Relaxed structures from a DFT study of C on As's site at the As core of the 30° Shockley partial in GaAs (F-43m)

They can include metastable forms and reference structures, such as a clean host or a free molecule. Learned potentials proposed many of the starting structures, and made any amorphous part.

The defect in the dipole's cell (As287CGa288, charge +1), relaxed in r2SCAN:
576
Lattice="21.4436 -19.6645 0.9696 20.3312 19.6645 -0.8532 0 0 16.0337" pbc="T T T"
As 12.494 9.405 -0.361
Ga 28.757 10.294 -0.288
As 17.182 6.115 -0.185
As 24.159 6.135 -0.154
Ga 19.503 6.93 -0.154
Ga 26.468 6.964 -0.206
As 19.484 9.388 -0.168
As 26.454 9.422 -0.213
Ga 14.827 10.212 -0.236
Ga 21.801 10.202 -0.163
As 14.856 12.676 -0.208
Ga 24.119 13.473 -0.157
As 21.911 2.854 -0.071
Ga 17.232 3.655 -0.117
Ga 24.218 3.679 -0.097
As 21.806 12.659 -0.129
Ga 17.188 13.486 -0.139
As 24.156 15.927 -0.08
Ga 22.018 0.399 0.048
As 17.26 15.946 -0.05
Ga 19.593 16.776 -0.028
As 12.919 -0.572 0.144
Ga 15.15 0.353 0.056
Ga 26.859 -2.859 0.239
Ga 12.601 -3.097 0.327
As 29.296 -6.937 0.403
As 31.643 -3.586 0.397
Ga 31.624 -6.07 0.496
Ga 10.732 -5.868 0.472
C 10.729 -3.864 0.461
As 8.465 -6.931 0.592
Ga 6.133 -2.933 0.715
Ga 34 -2.809 0.859
As 6.151 -0.451 0.857
Ga 3.922 0.436 0.965
As 41.23 -0.423 1.099
Ga 38.939 0.413 1.164
As 4.23 2.879 1.202
As 34.164 -0.366 1.287
Ga 6.598 3.669 1.264
As 6.643 6.132 1.37
Ga 34.488 3.758 1.506
As 34.525 6.2 1.539
Ga 8.986 6.925 1.557
Ga 11.328 10.251 1.618
As 11.424 2.797 1.683
As 32.191 2.996 1.678
As 13.686 6.123 1.72
Ga 29.91 7.014 1.671
As 29.892 9.452 1.69
As 9.606 -0.69 1.751
Ga 13.733 3.663 1.797
As 27.624 6.143 1.789
Ga 16.011 6.939 1.803
Ga 22.989 6.937 1.849
As 15.999 9.399 1.782
As 22.964 9.391 1.836
Ga 18.323 10.21 1.833
Ga 25.276 10.209 1.796
As 25.273 12.657 1.828
As 18.421 2.85 1.91
As 25.381 2.859 1.911
Ga 20.735 3.666 1.92
Ga 27.68 3.686 1.851
As 20.675 6.121 1.859
As 18.341 12.67 1.869
Ga 20.662 13.485 1.885
Ga 23.043 16.769 1.948
As 23.214 -0.419 2.05
As 30.043 -0.409 1.956
Ga 25.516 0.404 2.011
As 20.722 15.944 1.972
Ga 9.758 -3.162 2.102
As 16.255 -0.423 2.113
Ga 11.76 0.376 2.056
Ga 18.554 0.399 2.069
As 18.733 -16.787 2.21
Ga 21.046 -15.957 2.173
As 21.031 -3.684 2.191
Ga 16.334 -2.877 2.191
Ga 23.347 -2.872 2.194
As 21.11 -13.501 2.255
Ga 16.498 -12.662 2.314
Ga 23.432 -12.685 2.263
As 16.501 -10.214 2.338
As 23.453 -10.228 2.293
Ga 18.81 -9.403 2.295
Ga 25.779 -9.416 2.335
As 18.784 -6.95 2.276
As 25.769 -6.958 2.309
Ga 21.097 -6.139 2.26
As 14.032 -3.709 2.265
As 28.051 -3.679 2.287
Ga 30.372 -2.822 2.323
Ga 11.856 -9.368 2.437
As 11.82 -6.918 2.432
Ga 14.134 -6.15 2.366
Ga 28.094 -6.136 2.38
Ga 32.168 0.656 2.384
As 30.45 -10.261 2.485
As 32.794 -6.935 2.536
Ga 7.244 -6.186 2.586
As 7.369 -3.754 2.621
Ga 7.529 0.369 2.736
Ga 35.135 -6.151 2.754
As 35.194 -3.69 2.844
Ga 37.549 -2.89 2.931
As 2.84 -0.428 2.97
Ga 0.558 0.42 3.036
As 37.791 -0.434 3.15
Ga 35.505 0.371 3.255
As 7.808 2.799 3.254
As 35.617 2.862 3.463
Ga 10.172 3.578 3.608
As 10.164 6.067 3.594
Ga 33.372 7.022 3.554
As 12.494 9.403 3.649
Ga 31.085 3.855 3.691
As 31.049 6.27 3.679
Ga 12.491 6.926 3.698
Ga 28.738 10.239 3.715
As 14.92 2.848 3.846
As 28.842 2.864 3.843
As 17.186 6.123 3.824
Ga 26.464 6.953 3.799
As 19.49 9.395 3.839
As 26.434 9.403 3.793
Ga 14.825 10.217 3.773
Ga 21.809 10.211 3.843
As 14.848 12.683 3.804
Ga 24.142 13.49 3.844
As 21.911 2.852 3.934
Ga 17.243 3.666 3.895
Ga 24.215 3.671 3.909
As 24.157 6.126 3.852
Ga 19.507 6.937 3.855
As 21.824 12.671 3.877
Ga 17.179 13.488 3.875
As 24.228 15.949 3.907
Ga 22.05 0.399 4.043
Ga 28.913 0.382 3.98
As 17.241 15.947 3.972
Ga 19.571 16.773 3.987
As 19.753 -0.419 4.063
As 26.626 -0.421 4.058
Ga 15.038 0.399 4.091
As 22.19 -16.783 4.173
Ga 17.579 -15.959 4.229
Ga 24.523 -15.956 4.18
As 17.536 -3.688 4.198
As 24.526 -3.691 4.221
Ga 19.847 -2.874 4.178
As 12.723 -0.453 4.192
As 17.641 -13.501 4.303
As 24.589 -13.499 4.271
Ga 19.952 -12.681 4.266
Ga 26.924 -12.69 4.332
As 19.967 -10.224 4.296
Ga 22.284 -9.41 4.293
As 15.322 -6.962 4.343
As 22.265 -6.954 4.273
Ga 17.621 -6.14 4.28
Ga 24.586 -6.146 4.298
Ga 12.929 -2.912 4.299
Ga 26.846 -2.867 4.255
As 13.032 -10.202 4.415
As 26.954 -10.227 4.353
Ga 15.343 -9.406 4.353
As 29.299 -6.934 4.411
As 10.624 -3.666 4.407
As 31.66 -3.583 4.402
Ga 29.288 -9.409 4.462
Ga 10.689 -6.13 4.472
Ga 31.63 -6.068 4.502
As 8.391 -6.983 4.587
Ga 6.241 -2.916 4.67
As 6.429 -0.447 4.808
Ga 34.041 -2.845 4.854
Ga 4.106 0.41 4.931
Ga 32.253 0.652 4.868
As 41.158 -0.424 5.128
Ga 38.869 0.417 5.207
As 4.258 2.868 5.198
As 34.379 -0.429 5.284
Ga 6.611 3.665 5.251
As 6.652 6.131 5.364
Ga 34.507 3.767 5.481
As 34.529 6.209 5.541
As 32.227 2.978 5.642
Ga 8.991 6.927 5.558
Ga 11.329 10.254 5.625
As 11.386 2.781 5.714
As 13.675 6.112 5.734
Ga 29.903 7.012 5.711
As 29.889 9.446 5.711
Ga 13.72 3.647 5.815
Ga 27.67 3.685 5.83
As 27.616 6.14 5.798
Ga 16.006 6.934 5.812
As 15.997 9.396 5.787
As 22.96 9.389 5.845
Ga 18.324 10.208 5.839
Ga 25.271 10.199 5.808
As 25.264 12.649 5.841
As 18.433 2.856 5.917
As 25.372 2.855 5.921
Ga 20.743 3.669 5.927
As 20.678 6.123 5.866
Ga 22.991 6.935 5.855
As 18.347 12.668 5.873
Ga 20.669 13.486 5.887
Ga 23.067 16.777 5.93
As 30.241 -0.351 5.951
Ga 18.584 0.404 6.043
Ga 25.478 0.4 6.049
As 20.741 15.945 5.963
As 16.295 -0.423 6.062
As 23.185 -0.423 6.076
As 18.718 -16.784 6.223
Ga 21.036 -15.954 6.184
As 21.022 -3.685 6.2
Ga 16.4 -2.878 6.211
Ga 23.338 -2.876 6.203
As 21.105 -13.498 6.265
Ga 16.503 -12.662 6.321
Ga 23.427 -12.677 6.272
As 23.453 -10.22 6.301
Ga 18.809 -9.402 6.304
Ga 25.781 -9.409 6.345
As 18.783 -6.948 6.289
As 25.776 -6.948 6.317
Ga 21.095 -6.14 6.272
As 14.112 -3.711 6.291
As 28.072 -3.659 6.291
Ga 30.4 -2.785 6.321
Ga 11.63 0.375 6.264
As 16.501 -10.214 6.35
Ga 11.876 -9.434 6.44
As 11.861 -6.997 6.434
Ga 14.159 -6.163 6.35
Ga 28.105 -6.122 6.387
As 30.452 -10.26 6.491
As 32.791 -6.933 6.547
Ga 7.241 -6.217 6.618
Ga 9.54 -3.018 6.574
As 7.24 -3.777 6.699
Ga 35.13 -6.149 6.775
As 35.18 -3.687 6.88
As 2.883 -0.418 6.909
Ga 7.364 0.428 6.938
Ga 37.531 -2.877 6.954
Ga 0.592 0.42 6.991
As 9.524 -0.627 7.246
As 37.707 -0.414 7.207
Ga 35.408 0.451 7.343
As 7.764 2.849 7.285
As 35.596 2.913 7.484
Ga 10.153 3.599 7.633
As 10.156 6.081 7.606
Ga 33.371 7.003 7.571
Ga 31.086 3.733 7.679
As 31.069 6.184 7.681
Ga 12.488 6.932 7.709
As 12.495 9.407 7.656
Ga 28.726 10.228 7.728
As 28.813 2.885 7.843
As 17.192 6.133 7.832
Ga 26.456 6.939 7.811
As 19.488 9.397 7.849
As 26.427 9.39 7.804
Ga 14.829 10.214 7.781
As 14.858 12.678 7.809
Ga 28.997 0.44 7.916
As 14.944 2.85 7.853
As 21.909 2.851 7.946
Ga 17.255 3.679 7.9
Ga 24.215 3.67 7.92
As 24.149 6.123 7.863
Ga 19.512 6.941 7.863
Ga 21.806 10.208 7.853
As 21.812 12.665 7.888
Ga 17.191 13.488 7.878
Ga 24.126 13.476 7.858
As 24.156 15.932 7.934
As 26.695 -0.41 8.036
As 17.268 15.948 7.967
Ga 19.605 16.776 7.99
As 19.717 -0.417 8.085
Ga 15.209 0.409 8.073
Ga 22.019 0.397 8.065
As 22.199 -16.784 8.171
Ga 17.577 -15.954 8.246
Ga 24.53 -15.957 8.176
As 17.553 -3.685 8.232
As 24.53 -3.684 8.228
Ga 19.857 -2.871 8.198
As 12.965 -0.46 8.161
As 17.638 -13.497 8.316
As 24.592 -13.501 8.27
Ga 19.95 -12.679 8.278
Ga 26.929 -12.699 8.333
As 19.967 -10.222 8.306
Ga 22.285 -9.408 8.303
As 22.27 -6.951 8.282
Ga 17.616 -6.14 8.294
Ga 24.591 -6.141 8.305
Ga 12.985 -2.923 8.311
Ga 26.854 -2.86 8.256
As 13.026 -10.216 8.449
As 26.955 -10.233 8.359
Ga 15.337 -9.409 8.365
As 15.311 -6.959 8.356
As 29.295 -6.937 8.42
As 31.643 -3.585 8.413
Ga 29.287 -9.412 8.469
Ga 10.734 -6.298 8.485
Ga 31.624 -6.069 8.513
As 10.752 -3.89 8.485
As 8.395 -7.005 8.607
Ga 6.122 -2.902 8.725
Ga 33.999 -2.808 8.876
As 6.152 -0.428 8.87
Ga 3.915 0.44 8.98
As 41.232 -0.422 9.115
Ga 38.94 0.413 9.181
As 4.226 2.883 9.218
As 34.164 -0.364 9.304
Ga 6.59 3.684 9.281
As 6.641 6.142 9.386
Ga 34.487 3.762 9.528
As 34.521 6.206 9.567
Ga 8.986 6.927 9.575
Ga 11.329 10.252 9.635
As 11.426 2.804 9.702
As 32.19 2.998 9.697
As 13.687 6.129 9.738
Ga 29.908 7.003 9.691
As 29.891 9.44 9.712
As 9.588 -0.635 9.78
Ga 13.739 3.67 9.817
As 27.621 6.136 9.808
Ga 16.014 6.943 9.822
As 16.001 9.403 9.799
Ga 25.273 10.203 9.818
As 25.27 12.654 9.847
As 18.427 2.855 9.929
As 25.379 2.855 9.93
Ga 20.739 3.669 9.939
Ga 27.678 3.681 9.87
As 20.676 6.123 9.877
Ga 22.989 6.936 9.868
As 22.961 9.391 9.855
Ga 18.326 10.213 9.851
As 18.345 12.673 9.886
Ga 20.667 13.487 9.903
As 30.043 -0.408 9.973
Ga 25.515 0.401 10.029
As 20.735 15.946 9.993
Ga 23.06 16.771 9.978
As 16.268 -0.418 10.136
As 23.213 -0.42 10.068
Ga 11.767 0.388 10.1
Ga 18.565 0.404 10.09
As 18.733 -16.787 10.227
Ga 21.047 -15.956 10.189
As 21.027 -3.684 10.218
Ga 16.397 -2.874 10.241
Ga 23.344 -2.874 10.215
As 21.11 -13.501 10.271
Ga 16.497 -12.663 10.334
Ga 23.432 -12.685 10.279
As 23.452 -10.227 10.309
Ga 18.809 -9.403 10.314
As 25.768 -6.958 10.326
As 18.786 -6.949 10.298
Ga 21.098 -6.139 10.279
As 14.107 -3.705 10.334
As 28.049 -3.679 10.303
Ga 30.371 -2.822 10.339
As 16.499 -10.215 10.361
Ga 25.778 -9.417 10.352
Ga 14.154 -6.158 10.372
Ga 28.094 -6.136 10.397
Ga 32.169 0.657 10.402
As 30.451 -10.259 10.502
Ga 11.876 -9.43 10.488
As 11.858 -6.992 10.514
Ga 9.575 -3.02 10.46
As 32.794 -6.934 10.553
Ga 7.246 -6.205 10.634
As 7.265 -3.761 10.68
Ga 35.136 -6.151 10.771
Ga 7.507 0.408 10.761
As 35.196 -3.69 10.859
Ga 37.553 -2.89 10.947
As 2.844 -0.425 10.991
Ga 0.56 0.419 11.053
As 37.792 -0.434 11.167
Ga 35.506 0.371 11.272
As 7.8 2.824 11.273
As 35.617 2.861 11.481
Ga 10.175 3.58 11.632
As 10.164 6.068 11.612
Ga 33.372 7.022 11.593
Ga 31.086 3.856 11.711
As 31.049 6.27 11.702
Ga 12.491 6.926 11.718
As 12.494 9.404 11.666
Ga 28.739 10.239 11.736
As 17.185 6.123 11.842
Ga 26.464 6.953 11.817
As 26.434 9.403 11.812
Ga 14.825 10.218 11.791
As 14.848 12.684 11.82
As 14.919 2.847 11.865
As 28.842 2.865 11.863
Ga 17.242 3.665 11.913
Ga 24.215 3.671 11.928
As 24.157 6.126 11.87
Ga 19.506 6.937 11.874
As 19.49 9.395 11.857
Ga 21.809 10.211 11.863
As 21.825 12.671 11.896
Ga 17.18 13.487 11.892
Ga 24.142 13.49 11.87
Ga 28.913 0.383 11.999
As 21.911 2.852 11.953
As 17.243 15.947 11.988
As 24.23 15.949 11.953
Ga 19.574 16.773 12.004
As 19.754 -0.42 12.086
As 26.626 -0.421 12.077
Ga 15.035 0.397 12.109
Ga 22.051 0.398 12.063
As 22.19 -16.783 12.19
Ga 17.58 -15.96 12.247
Ga 24.522 -15.954 12.2
As 24.526 -3.691 12.24
Ga 19.849 -2.874 12.215
As 12.72 -0.454 12.222
As 17.641 -13.501 12.322
As 24.589 -13.499 12.288
Ga 19.953 -12.681 12.283
As 19.967 -10.224 12.314
Ga 22.284 -9.411 12.31
As 22.265 -6.954 12.293
Ga 17.622 -6.139 12.303
Ga 24.587 -6.147 12.316
As 17.538 -3.688 12.261
Ga 12.925 -2.914 12.338
Ga 26.847 -2.867 12.273
Ga 26.924 -12.69 12.352
As 26.954 -10.226 12.371
Ga 15.342 -9.403 12.376
As 15.321 -6.958 12.365
As 29.299 -6.933 12.427
As 31.661 -3.583 12.417
As 13.033 -10.202 12.482
Ga 29.288 -9.408 12.479
Ga 10.689 -6.125 12.515
Ga 31.63 -6.068 12.519
As 8.392 -6.983 12.627
As 10.625 -3.661 12.59
Ga 6.241 -2.91 12.76
As 6.43 -0.443 12.832
Ga 34.042 -2.846 12.869
Ga 32.253 0.652 12.886
Ga 4.107 0.411 12.954
As 41.16 -0.424 13.145
Ga 38.87 0.416 13.224
As 4.257 2.869 13.218
As 34.38 -0.431 13.3
Ga 6.61 3.664 13.282
As 6.652 6.129 13.386
Ga 34.509 3.763 13.502
As 34.533 6.204 13.568
Ga 8.99 6.926 13.577
Ga 11.328 10.254 13.643
As 11.381 2.766 13.733
As 32.228 2.977 13.66
Ga 29.905 7.024 13.731
As 29.891 9.46 13.734
Ga 13.71 3.636 13.836
Ga 27.671 3.691 13.849
As 13.673 6.105 13.752
As 27.619 6.148 13.817
Ga 16.001 6.929 13.83
As 15.995 9.392 13.805
Ga 25.274 10.201 13.83
As 18.426 2.85 13.935
As 25.374 2.859 13.939
Ga 20.738 3.666 13.946
As 20.677 6.121 13.884
Ga 22.99 6.935 13.874
As 22.962 9.388 13.864
Ga 18.321 10.205 13.857
As 25.263 12.648 13.862
As 18.344 12.665 13.89
Ga 20.666 13.485 13.905
As 30.241 -0.352 13.968
As 20.733 15.944 13.985
Ga 23.056 16.775 13.961
As 16.281 -0.431 14.083
As 23.187 -0.422 14.095
Ga 18.573 0.397 14.063
Ga 25.479 0.403 14.067
As 18.72 -16.785 14.24
Ga 21.037 -15.955 14.202
As 21.028 -3.686 14.227
Ga 23.343 -2.875 14.224
As 21.106 -13.499 14.282
Ga 16.504 -12.659 14.34
Ga 23.428 -12.678 14.29
As 23.454 -10.221 14.318
Ga 18.811 -9.402 14.323
As 18.782 -6.949 14.311
As 25.777 -6.949 14.335
Ga 21.094 -6.141 14.291
As 28.074 -3.659 14.308
Ga 16.335 -2.884 14.259
Ga 30.402 -2.786 14.338
Ga 11.614 0.357 14.31
As 16.502 -10.211 14.371
Ga 25.782 -9.409 14.363
Ga 14.137 -6.143 14.358
Ga 28.106 -6.123 14.404
As 14.027 -3.701 14.375
As 30.452 -10.261 14.508
Ga 11.859 -9.366 14.491
As 11.83 -6.917 14.517
As 32.79 -6.933 14.563
Ga 7.234 -6.206 14.667
Ga 35.13 -6.149 14.791
As 7.314 -3.775 14.755
As 35.179 -3.688 14.896
Ga 9.697 -3.158 14.924
As 2.882 -0.42 14.93
Ga 37.53 -2.878 14.969
Ga 0.593 0.42 15.009
Ga 7.381 0.394 14.967
As 37.708 -0.416 15.223
As 9.531 -0.683 15.28
As 7.771 2.826 15.304
Ga 35.41 0.447 15.36
As 35.599 2.906 15.501
Ga 10.153 3.593 15.65
As 10.155 6.076 15.623
Ga 33.368 7.014 15.588
Ga 31.087 3.737 15.696
As 31.07 6.189 15.698
Ga 12.486 6.929 15.725
Ga 28.999 0.442 15.932
As 14.919 2.811 15.87
As 28.814 2.888 15.86
As 19.714 -0.416 16.101
As 26.697 -0.408 16.052
As 22.199 -16.784 16.189
Ga 24.531 -15.959 16.197
As 17.539 -3.687 16.249
As 24.536 -3.684 16.245
Ga 19.846 -2.87 16.215
Ga 17.579 -15.955 16.262
As 17.641 -13.498 16.332
As 24.593 -13.502 16.288
Ga 19.953 -12.68 16.295
As 19.97 -10.223 16.323
Ga 22.287 -9.409 16.32
As 22.271 -6.953 16.3
Ga 17.602 -6.142 16.311
Ga 24.593 -6.141 16.322
Ga 26.93 -12.701 16.354
As 26.955 -10.234 16.377
Ga 15.334 -9.394 16.381
As 15.295 -6.947 16.372
As 13.024 -10.201 16.466
Ga 29.287 -9.413 16.486
